Relaxed surfaces of Fe5RuSi6Be4 (I4/mmm)

Miller indices refer to the conventional cell with roughly a = 4.0 Å, c = 20.3 Å. A slab's termination, or an adsorbate's site, needn't be the most stable one. Unless it was free, the lattice is the bulk crystal's, which may come from another functional.

A (100) slab (24 Be, 30 Fe, 6 Ru and 36 Si atoms), relaxed in r2SCAN:
96
Lattice="3.9734 0 0 0 20.3171 0 0 0 24.3534" pbc="T T F"
Si 1.987 1.354 7.106
Be 0 7.433 7.139
Be 0 12.884 7.139
Si 1.987 18.963 7.106
Be 0 2.574 7.207
Si 0 5.026 7.205
Si 1.987 8.635 7.156
Ru 0 10.159 7.182
Si 1.987 11.682 7.156
Si 0 15.291 7.205
Be 0 17.743 7.207
Fe 1.987 3.754 7.306
Fe 1.987 6.307 7.299
Fe 1.987 14.01 7.299
Fe 1.987 16.563 7.306
Fe 0 0 7.354
Si 0 8.758 9.111
Fe 1.987 10.159 9.143
Si 0 11.559 9.111
Si 0 1.386 9.232
Be 1.987 2.671 9.189
Fe 0 3.706 9.234
Si 1.987 5.049 9.242
Fe 0 6.405 9.2
Be 1.987 7.433 9.177
Be 1.987 12.884 9.177
Fe 0 13.912 9.2
Si 1.987 15.268 9.242
Fe 0 16.611 9.234
Be 1.987 17.647 9.189
Si 0 18.931 9.232
Ru 1.987 0 9.266
Be 0 7.458 11.138
Si 1.987 8.744 11.142
Ru 0 10.159 11.126
Si 1.987 11.573 11.142
Be 0 12.859 11.138
Si 1.987 1.411 11.224
Be 0 2.687 11.208
Fe 1.987 3.731 11.21
Si 0 5.07 11.186
Fe 1.987 6.415 11.171
Fe 1.987 13.902 11.171
Si 0 15.247 11.186
Fe 1.987 16.586 11.21
Be 0 17.63 11.208
Si 1.987 18.906 11.224
Fe 0 0 11.252
Fe 0 6.428 13.144
Be 1.987 7.471 13.146
Si 0 8.747 13.13
Fe 1.987 10.159 13.101
Si 0 11.57 13.13
Be 1.987 12.846 13.146
Fe 0 13.889 13.144
Ru 1.987 0 13.228
Si 0 1.415 13.212
Be 1.987 2.701 13.215
Fe 0 3.743 13.182
Si 1.987 5.088 13.167
Si 1.987 15.229 13.167
Fe 0 16.574 13.182
Be 1.987 17.616 13.215
Si 0 18.902 13.212
Si 0 5.11 15.111
Fe 1.987 6.453 15.119
Si 1.987 8.773 15.121
Ru 0 10.159 15.087
Si 1.987 11.544 15.121
Fe 1.987 13.864 15.119
Si 0 15.207 15.111
Fe 0 0 15.211
Si 1.987 1.401 15.242
Be 0 2.726 15.177
Fe 1.987 3.753 15.153
Be 0 7.488 15.164
Be 0 12.829 15.164
Fe 1.987 16.564 15.153
Be 0 17.591 15.177
Si 1.987 18.916 15.242
Fe 0 6.404 17.048
Fe 1.987 10.159 17
Fe 0 13.913 17.048
Fe 0 3.852 17.054
Si 1.987 5.132 17.149
Be 1.987 7.584 17.147
Be 1.987 12.733 17.147
Si 1.987 15.185 17.149
Fe 0 16.465 17.054
Ru 1.987 0 17.172
Si 0 1.523 17.198
Be 1.987 2.725 17.214
Si 0 8.805 17.248
Si 0 11.512 17.248
Be 1.987 17.592 17.214
Si 0 18.794 17.198

A (101) slab (24 Be, 30 Fe, 6 Ru and 36 Si atoms), relaxed in r2SCAN:
96
Lattice="7.9467 0 0 -1.9867 10.351 0 0 0 26.1185" pbc="T T F"
Fe -0.001 0.305 7.363
Si 1.881 1.538 7.47
Si 6.063 1.54 7.466
Be -0.002 2.721 7.677
Be 3.977 2.803 7.738
Fe 2.01 3.755 8.048
Fe 5.938 3.767 8.041
Si 0.012 5.016 8.176
Si 3.962 5.059 8.168
Fe 5.966 6.207 8.511
Si 5.963 8.583 8.471
Fe 1.981 6.218 8.562
Be -0.037 7.347 8.608
Be 4.012 7.357 8.611
Si 1.984 8.484 8.862
Ru 0.029 9.989 9.111
Ru 3.946 9.986 9.11
Si -0.001 1.026 9.461
Si 3.975 0.973 9.483
Be 2.02 2.3 9.681
Be 5.927 2.306 9.675
Fe 0.001 3.301 9.915
Fe 3.973 3.302 9.918
Si 1.989 4.614 10.215
Si 5.957 4.621 10.208
Fe -0.009 5.946 10.429
Fe 3.982 5.942 10.433
Be 5.959 7.004 10.534
Be 1.986 6.955 10.631
Si -0.014 8.225 10.809
Si 3.985 8.224 10.811
Fe 1.986 9.559 11.102
Fe 5.96 9.591 11.104
Si 1.988 0.597 11.327
Si 5.958 0.597 11.324
Be 0 1.88 11.614
Be 3.974 1.883 11.635
Fe 1.987 2.906 11.831
Fe 5.96 2.905 11.828
Si -0.003 4.231 12.094
Si 3.976 4.23 12.103
Fe 1.986 5.544 12.368
Fe 5.96 5.549 12.357
Be -0.001 6.577 12.562
Be 3.975 6.577 12.565
Si 1.986 7.824 12.813
Si 5.96 7.826 12.762
Ru 0 9.207 13.059
Ru 3.973 9.207 13.059
Si 0 0.239 13.305
Si 3.973 0.237 13.356
Be 1.988 1.486 13.556
Be 5.959 1.486 13.553
Fe 0 2.519 13.75
Fe 3.973 2.515 13.761
Si 1.99 3.832 14.025
Si 5.957 3.833 14.016
Fe 0 5.157 14.287
Fe 3.973 5.158 14.291
Be 1.987 6.183 14.505
Be 5.96 6.18 14.484
Si -0.002 7.466 14.792
Si 3.975 7.466 14.794
Fe 1.986 8.823 15.015
Fe 5.96 8.855 15.017
Si 0.014 10.19 15.31
Si 3.962 10.19 15.308
Be 0 1.108 15.487
Be 3.974 1.059 15.585
Fe 1.996 2.117 15.689
Fe 5.951 2.121 15.686
Si -0.003 3.449 15.903
Si 3.976 3.442 15.91
Fe 1.986 4.762 16.203
Fe 5.961 4.761 16.2
Be -0.033 5.763 16.437
Be 4.007 5.757 16.443
Si 5.959 7.09 16.635
Si 1.987 7.037 16.658
Ru -0.029 8.425 17.007
Ru 4.001 8.428 17.008
Si 5.963 9.93 17.256
Be 2.024 0.716 17.51
Be 5.921 0.706 17.508
Fe 0.006 1.845 17.556
Fe 3.967 1.856 17.607
Si 1.983 9.832 17.648
Si 1.974 3.047 17.942
Si 5.971 3.004 17.951
Fe -0.024 4.308 18.071
Fe 3.995 4.296 18.077
Be 1.989 5.342 18.441
Be 5.956 5.26 18.38
Si 0.106 6.525 18.648
Si 3.871 6.523 18.652
Fe 1.988 7.758 18.755

A (102) slab (24 Be, 30 Fe, 6 Ru and 36 Si atoms), relaxed in r2SCAN:
96
Lattice="3.9734 0 0 0 21.8159 0 0 0 26.3326" pbc="T T F"
Si 1.987 1.565 7.31
Si 1.987 12.416 7.426
Be 0 2.754 7.643
Be 0 13.669 7.66
Fe 1.987 3.612 8.196
Fe 1.987 14.52 8.211
Si 0 4.839 8.521
Si 0 15.755 8.54
Ru 1.987 21.285 8.525
Fe 1.987 10.47 8.621
Si 0 11.524 8.947
Si 0 0.568 9.069
Fe 1.987 5.858 9.139
Fe 1.987 16.786 9.15
Be 0 6.966 9.396
Be 0 17.907 9.422
Be 1.987 1.815 9.573
Si 1.987 8.145 9.615
Be 1.987 12.702 9.634
Si 1.987 19.066 9.679
Fe 0 2.771 9.927
Fe 0 13.701 9.933
Ru 0 9.445 10.307
Fe 0 20.38 10.397
Si 1.987 4.005 10.502
Si 1.987 14.92 10.508
Fe 0 5.274 10.939
Si 1.987 10.745 10.902
Fe 0 16.188 10.949
Si 1.987 21.655 10.858
Be 1.987 6.286 11.284
Be 0 12.002 11.318
Be 1.987 17.18 11.305
Be 0 1.056 11.354
Si 0 7.449 11.726
Si 0 18.346 11.741
Fe 1.987 2.036 11.759
Fe 1.987 12.949 11.775
Fe 1.987 8.723 12.213
Ru 1.987 19.626 12.226
Si 0 3.289 12.254
Si 0 14.208 12.259
Si 0 10.028 12.66
Si 0 20.949 12.718
Fe 1.987 4.536 12.765
Fe 1.987 15.451 12.78
Be 0 5.514 13.139
Be 0 16.443 13.144
Be 1.987 0.328 13.193
Be 1.987 11.216 13.189
Fe 0 1.306 13.568
Si 1.987 6.709 13.615
Fe 0 12.207 13.553
Si 1.987 17.63 13.673
Si 1.987 2.554 14.078
Ru 0 8.032 14.107
Si 1.987 13.451 14.073
Fe 0 18.935 14.12
Fe 0 3.807 14.573
Si 1.987 9.312 14.591
Fe 0 14.709 14.557
Si 1.987 20.209 14.607
Be 1.987 4.786 14.979
Be 0 10.479 15.027
Be 1.987 15.656 15.015
Be 0 21.372 15.048
Fe 1.987 0.568 15.393
Fe 1.987 11.47 15.384
Si 0 16.913 15.431
Si 0 6.003 15.474
Si 0 1.837 15.831
Si 0 12.738 15.824
Fe 1.987 7.278 15.935
Ru 1.987 18.213 16.026
Fe 1.987 3.071 16.405
Fe 1.987 13.957 16.4
Si 0 8.592 16.654
Be 0 14.956 16.698
Si 0 19.513 16.718
Be 0 4.028 16.759
Be 1.987 9.752 16.91
Be 1.987 20.692 16.937
Fe 0 10.872 17.183
Fe 0 21.8 17.194
Si 1.987 5.274 17.264
Si 1.987 16.134 17.386
Fe 0 17.189 17.712
Si 1.987 1.004 17.811
Ru 0 6.373 17.808
Si 1.987 11.903 17.793
Fe 0 2.23 18.137
Fe 0 13.138 18.122
Be 1.987 3.088 18.69
Be 1.987 13.989 18.672
Si 0 15.242 18.906
Si 0 4.277 19.023
